Relaxed crystal structures

K2Mg5AlPb2 (I4/mmm), relaxed in r2SCAN:
{"group": "I4/mmm", "cell": {"a": 4.901, "c": 23.777}, "sites": [["K", "4e", 0, 0, 0.3033], ["Mg", "2a", 0, 0, 0], ["Mg", "8g", 0, 0.5, 0.0755], ["Al", "2b", 0, 0, 0.5], ["Pb", "4e", 0, 0, 0.1439]]}

K8Pb (I4/mmm), relaxed in r2SCAN:
{"group": "I4/mmm", "cell": {"a": 14.005, "c": 5.685}, "sites": [["Pb", "2a", 0, 0, 0], ["K", "8h", 0.3617, 0.3617, 0], ["K", "8i", 0.314, 0, 0]]}

K6Pb (R-3), relaxed in r2SCAN:
{"group": "R-3", "cell": {"a": 8.29, "c": 23.911}, "sites": [["Pb", "3a", 0, 0, 0], ["K", "18f", 0.3424, 0.3438, 0.0837]]}

K17Pb2 (P4/mmm), relaxed in r2SCAN:
{"group": "P4/mmm", "cell": {"a": 13.243, "c": 7.6}, "sites": [["Pb", "2g", 0, 0, 0.193], ["K", "4l", 0.2654, 0, 0], ["K", "4j", 0.335, 0.335, 0], ["K", "4k", 0.1547, 0.1547, 0.5], ["K", "4o", 0.1652, 0.5, 0.5], ["K", "1d", 0.5, 0.5, 0.5]]}

K9Pb (P-6m2), relaxed in r2SCAN:
{"group": "P-6m2", "cell": {"a": 14.412, "c": 7.981}, "sites": [["Pb", "2g", 0, 0, 0.1854], ["K", "3j", 0.1285, 0.8715, 0], ["K", "3j", 0.4437, 0.5563, 0], ["K", "3j", 0.7859, 0.2141, 0], ["K", "3k", 0.8962, 0.1038, 0.5], ["K", "3k", 0.5555, 0.4445, 0.5], ["K", "3k", 0.2236, 0.7764, 0.5]]}

K9Pb (P4/nmm), relaxed in r2SCAN:
{"group": "P4/nmm", "origin": 1, "cell": {"a": 4.58, "c": 67.045}, "sites": [["Pb", "2a", 0, 0, 0], ["K", "2c", 0, 0.5, 0.0442], ["K", "2c", 0, 0.5, 0.1542], ["K", "2c", 0, 0.5, 0.2607], ["K", "2c", 0, 0.5, 0.3671], ["K", "2c", 0, 0.5, 0.4734], ["K", "2c", 0, 0.5, 0.5798], ["K", "2c", 0, 0.5, 0.6861], ["K", "2c", 0, 0.5, 0.7925], ["K", "2c", 0, 0.5, 0.8991]]}

K9Pb (P-3m1), no spin, relaxed in r2SCAN:
{"group": "P-3m1", "cell": {"a": 4.752, "c": 72.913}, "sites": [["Pb", "2d", "1/3", "2/3", 0.0099], ["K", "2d", "2/3", "1/3", 0.0417], ["K", "2d", "1/3", "2/3", 0.0984], ["K", "2c", 0, 0, 0.1518], ["K", "2d", "2/3", "1/3", 0.2054], ["K", "2d", "1/3", "2/3", 0.2589], ["K", "2c", 0, 0, 0.3125], ["K", "2d", "2/3", "1/3", 0.366], ["K", "2d", "1/3", "2/3", 0.4196], ["K", "2d", "2/3", "1/3", 0.4732]]}

K9Pb (P-1), relaxed in r2SCAN:
{"group": "P-1", "cell": {"a": 12.261, "b": 11.645, "c": 13.415, "alpha": 103.01, "beta": 118.36, "gamma": 111.23}, "sites": [["Pb", "2i", 0.0177, 0.0834, 0.1232], ["K", "2i", 0.3522, 0.2377, 0.146], ["K", "2i", 0.1132, 0.8173, 0.1341], ["K", "2i", 0.3373, 0.2557, 0.4676], ["K", "2i", 0.7419, 0.1392, 0.1255], ["K", "2i", 0.1595, 0.4723, 0.2693], ["K", "2i", 0.894, 0.912, 0.2847], ["K", "2i", 0.6371, 0.0836, 0.4102], ["K", "2i", 0.3921, 0.6114, 0.0691], ["K", "2i", 0.1423, 0.4332, 0.6163]]}

K15Pb2 (I4/mmm), relaxed in r2SCAN:
{"group": "I4/mmm", "cell": {"a": 12.784, "c": 13.819}, "sites": [["Pb", "4e", 0, 0, 0.1164], ["K", "8h", 0.186, 0.186, 0], ["K", "16n", 0, 0.2434, 0.2673], ["K", "2b", 0, 0, 0.5], ["K", "4c", 0, 0.5, 0]]}

K8Pb (R-3), relaxed in r2SCAN:
{"group": "R-3", "cell": {"a": 12.577, "c": 12.781}, "sites": [["Pb", "3a", 0, 0, 0], ["K", "6c", 0, 0, 0.3073], ["K", "18f", 0.2501, -0.0337, 0.1106]]}

K9Pb (R-3), relaxed in r2SCAN:
{"group": "R-3", "cell": {"a": 12.336, "c": 15.639}, "sites": [["Pb", "3a", 0, 0, 0], ["K", "3b", 0, 0, 0.5], ["K", "6c", 0, 0, 0.226], ["K", "18f", 0.2812, -0.0161, 0.0709]]}

K17Pb2 (C2/m), relaxed in r2SCAN:
{"group": "C2/m", "cell": {"a": 25.444, "b": 13.477, "c": 8.596, "beta": 116.17}, "sites": [["Pb", "4i", 0.9659, 0, 0.1072], ["K", "4i", 0.1302, 0, 0.367], ["K", "4g", 0, 0.2567, 0], ["K", "4h", 0, 0.1535, 0.5], ["K", "8j", 0.1625, 0.1583, 0.9632], ["K", "2d", 0, 0.5, 0.5], ["K", "8j", 0.1743, 0.3365, 0.5195], ["K", "4i", 0.1687, 0.5, 0.0342]]}
